Relaxed structures: Fm-3m TiN(100) on Fm-3m Ir2P(100)

8 cells of TiN(100) on 5 of Ir2P(100), with [010] along [01-3]; the film is strained by +3.3% and +3.3% in the plane and −1.1% along its normal. The learned potential PET-MAD placed the film on the substrate, for up to three pairs of terminations. DFT then relaxed up to 6 Å on each side of the interface, with the rest of the substrate held and the rest of the film rigid, and the same atoms of each slab alone.

The interface (50 Ir, 48 N, 25 P and 48 Ti atoms), relaxed in r2SCAN+rVV10:
171
Lattice="3.911 7.822 0 -7.822 3.911 0 0 0 38.4" pbc="T T F"
P -1.955 1.954 6.784
P -5.866 5.864 6.784
P -1.955 5.864 6.784
P 1.956 5.864 6.784
P -1.955 9.775 6.784
Ir -3.909 1.953 8.03
Ir 0.002 1.954 8.03
Ir -5.864 3.909 8.03
Ir -1.953 3.909 8.03
Ir -3.909 5.864 8.03
Ir 0.002 5.864 8.03
Ir -5.864 7.82 8.03
Ir -1.953 7.82 8.03
Ir 1.958 7.82 8.03
Ir -3.909 9.775 8.03
P -7.82 3.911 9.412
P -3.909 3.911 9.412
P 0.002 3.911 9.412
P -3.909 7.822 9.412
P 0.002 7.822 9.412
Ir -3.909 1.955 10.796
Ir 0.002 1.955 10.796
Ir -5.864 3.91 10.795
Ir -1.953 3.91 10.795
Ir -3.909 5.866 10.796
Ir 0.002 5.866 10.796
Ir -5.864 7.821 10.795
Ir -1.953 7.821 10.795
Ir 1.958 7.821 10.795
Ir -3.909 9.777 10.796
P -1.956 1.956 12.166
P -5.867 5.867 12.166
P -1.956 5.867 12.166
P 1.956 5.867 12.166
P -1.956 9.777 12.166
Ir -3.911 1.956 13.549
Ir 0 1.956 13.549
Ir -5.867 3.911 13.549
Ir -1.955 3.911 13.549
Ir 1.956 3.911 13.549
Ir -3.911 5.867 13.549
Ir 0 5.867 13.549
Ir -1.955 7.822 13.549
Ir 1.956 7.822 13.549
Ir -3.911 9.777 13.549
P -7.806 3.909 14.922
P -3.914 3.896 14.922
P -0.001 3.911 14.927
P -3.909 7.84 14.92
P -0.017 7.824 14.92
Ir -3.912 5.873 16.185
Ir 1.953 7.821 16.185
Ir -0.055 1.958 16.343
Ir -1.954 3.966 16.343
Ir 0.052 5.862 16.342
Ir -5.872 7.769 16.341
Ir -3.903 1.97 16.355
Ir -5.88 3.921 16.356
Ir -1.94 7.814 16.353
Ir -3.921 9.763 16.355
P -2.005 2.071 17.708
P 2.003 5.748 17.709
P -5.983 5.818 17.708
P -1.839 5.914 17.709
P -1.956 9.774 17.724
Ir -3.911 5.841 18.774
Ir 1.963 7.822 18.774
Ir -0.056 1.943 19.129
Ir -1.962 3.965 19.13
Ir 0.061 5.874 19.127
Ir -5.853 7.759 19.126
Ir -2.206 7.845 19.147
Ir -0.032 9.524 19.149
Ir -5.621 3.872 19.152
Ir -3.881 10.02 19.15
Ti 0.001 3.911 20.99
N -0.916 1.902 21.186
N -4.918 3.935 21.2
N -2.01 4.829 21.185
Ti -3.917 5.894 21.213
N 0.913 5.918 21.188
N -5.816 6.912 21.189
N -2.915 7.799 21.203
Ti 1.945 7.825 21.214
N 0.019 8.825 21.202
Ti -1.961 9.771 21.165
N -3.939 10.733 21.201
Ti -3.017 2.948 21.251
Ti -6.858 4.808 21.254
Ti -0.975 6.911 21.256
Ti -4.829 8.803 21.258
N -0.006 3.913 23.197
N -1.961 9.779 23.249
Ti -0.936 2.034 23.277
N -2.938 2.934 23.268
Ti -4.911 3.889 23.309
Ti -1.887 4.841 23.278
N -6.848 4.89 23.271
Ti 0.926 5.793 23.282
N -3.916 5.868 23.255
N -0.985 6.846 23.271
Ti -5.949 6.889 23.281
N 1.951 7.824 23.256
Ti -2.919 7.853 23.312
N -4.893 8.805 23.273
Ti -0.031 8.824 23.31
Ti -3.888 10.741 23.312
N -0.981 1.952 25.355
Ti -2.948 2.933 25.353
N -4.894 3.92 25.368
Ti -0.002 3.915 25.373
Ti -6.842 4.882 25.354
N -1.966 4.89 25.355
Ti -3.916 5.871 25.357
N 0.971 5.874 25.357
N -5.866 6.848 25.355
Ti -0.984 6.852 25.353
N -2.938 7.817 25.369
Ti 1.947 7.823 25.357
Ti -4.89 8.811 25.354
N 0.002 8.803 25.368
Ti -1.958 9.777 25.36
N -3.922 10.758 25.369
Ti -0.984 1.958 27.449
N -2.936 2.936 27.427
Ti -4.895 3.913 27.449
N -0.003 3.914 27.427
N -6.847 4.892 27.427
Ti -1.962 4.891 27.449
N -3.913 5.869 27.427
Ti 0.971 5.869 27.449
Ti -5.873 6.847 27.449
N -0.98 6.847 27.427
Ti -2.94 7.824 27.449
N 1.953 7.825 27.427
N -4.891 8.803 27.427
Ti -0.006 8.802 27.449
N -1.958 9.78 27.427
Ti -3.917 10.758 27.449
N -0.981 1.958 29.531
Ti -2.937 2.934 29.511
N -4.892 3.913 29.531
Ti -0.004 3.912 29.511
Ti -6.848 4.89 29.511
N -1.959 4.891 29.531
Ti -3.915 5.868 29.511
N 0.975 5.869 29.531
N -5.87 6.846 29.531
Ti -0.982 6.845 29.511
N -2.936 7.824 29.531
Ti 1.951 7.823 29.511
Ti -4.893 8.801 29.511
N -0.003 8.802 29.531
Ti -1.96 9.779 29.511
N -3.914 10.757 29.531
Ti -0.98 1.956 31.481
Ti -4.891 3.912 31.481
Ti -1.958 4.889 31.481
Ti 0.975 5.867 31.481
Ti -5.869 6.845 31.481
Ti -2.936 7.823 31.481
Ti -0.002 8.8 31.481
Ti -3.913 10.756 31.481
N -2.934 2.937 31.633
N 0 3.914 31.633
N -6.845 4.892 31.633
N -3.911 5.87 31.633
N -0.978 6.848 31.633
N 1.955 7.825 31.633
N -4.889 8.803 31.633
N -1.956 9.781 31.633

The strained slab of Fm-3m TiN(100) alone (48 N and 48 Ti atoms), relaxed in r2SCAN+rVV10:
96
Lattice="3.911 7.822 0 -7.822 3.911 0 0 0 24" pbc="T T F"
N -0.983 1.96 6.773
N -4.894 3.916 6.773
N -1.96 4.894 6.773
N 0.973 5.871 6.773
N -5.871 6.849 6.773
N -2.938 7.827 6.773
N -0.005 8.805 6.773
N -3.916 10.76 6.773
Ti -2.938 2.938 6.914
Ti -0.005 3.916 6.914
Ti -6.849 4.894 6.914
Ti -3.916 5.871 6.914
Ti -0.983 6.849 6.914
Ti 1.951 7.827 6.914
Ti -4.894 8.805 6.914
Ti -1.96 9.782 6.914
Ti -0.983 1.96 8.912
N -2.938 2.938 8.859
Ti -4.894 3.916 8.912
N -0.005 3.916 8.859
N -6.849 4.894 8.859
Ti -1.96 4.894 8.912
N -3.916 5.871 8.859
Ti 0.973 5.872 8.912
Ti -5.871 6.849 8.912
N -0.983 6.849 8.859
Ti -2.938 7.827 8.912
N 1.951 7.827 8.859
N -4.894 8.805 8.859
Ti -0.005 8.805 8.912
N -1.96 9.782 8.859
Ti -3.916 10.76 8.912
N -0.983 1.96 10.986
Ti -2.938 2.938 10.953
N -4.894 3.916 10.986
Ti -0.004 3.916 10.953
Ti -6.849 4.894 10.953
N -1.96 4.894 10.986
Ti -3.915 5.872 10.953
N 0.973 5.872 10.986
N -5.871 6.849 10.986
Ti -0.982 6.849 10.953
N -2.938 7.827 10.986
Ti 1.951 7.827 10.953
Ti -4.893 8.805 10.953
N -0.005 8.805 10.986
Ti -1.96 9.783 10.953
N -3.916 10.76 10.986
N -2.936 2.939 13.031
N -0.003 3.916 13.031
N -6.847 4.894 13.031
N -3.914 5.872 13.031
N -0.98 6.849 13.031
N 1.953 7.827 13.031
N -4.891 8.805 13.031
N -1.958 9.783 13.031
Ti -0.984 1.96 13.053
Ti -4.895 3.916 13.053
Ti -1.962 4.894 13.053
Ti 0.971 5.871 13.053
Ti -5.873 6.849 13.053
Ti -2.94 7.827 13.053
Ti -0.007 8.805 13.053
Ti -3.917 10.76 13.053
N -0.981 1.96 15.136
Ti -2.938 2.937 15.116
N -4.892 3.916 15.136
Ti -0.004 3.915 15.116
Ti -6.848 4.892 15.116
N -1.959 4.893 15.136
Ti -3.915 5.87 15.116
N 0.975 5.871 15.136
N -5.87 6.849 15.136
Ti -0.982 6.848 15.116
N -2.936 7.827 15.136
Ti 1.951 7.826 15.116
Ti -4.893 8.803 15.116
N -0.003 8.804 15.136
Ti -1.96 9.781 15.116
N -3.914 10.76 15.136
Ti -0.98 1.959 17.085
Ti -4.891 3.914 17.085
Ti -1.958 4.892 17.085
Ti 0.975 5.87 17.085
Ti -5.869 6.847 17.085
Ti -2.936 7.825 17.085
Ti -0.002 8.803 17.085
Ti -3.914 10.758 17.085
N -2.934 2.939 17.237
N 0 3.917 17.237
N -6.845 4.895 17.237
N -3.911 5.873 17.237
N -0.978 6.85 17.237
N 1.955 7.828 17.237
N -4.889 8.806 17.237
N -1.956 9.784 17.237
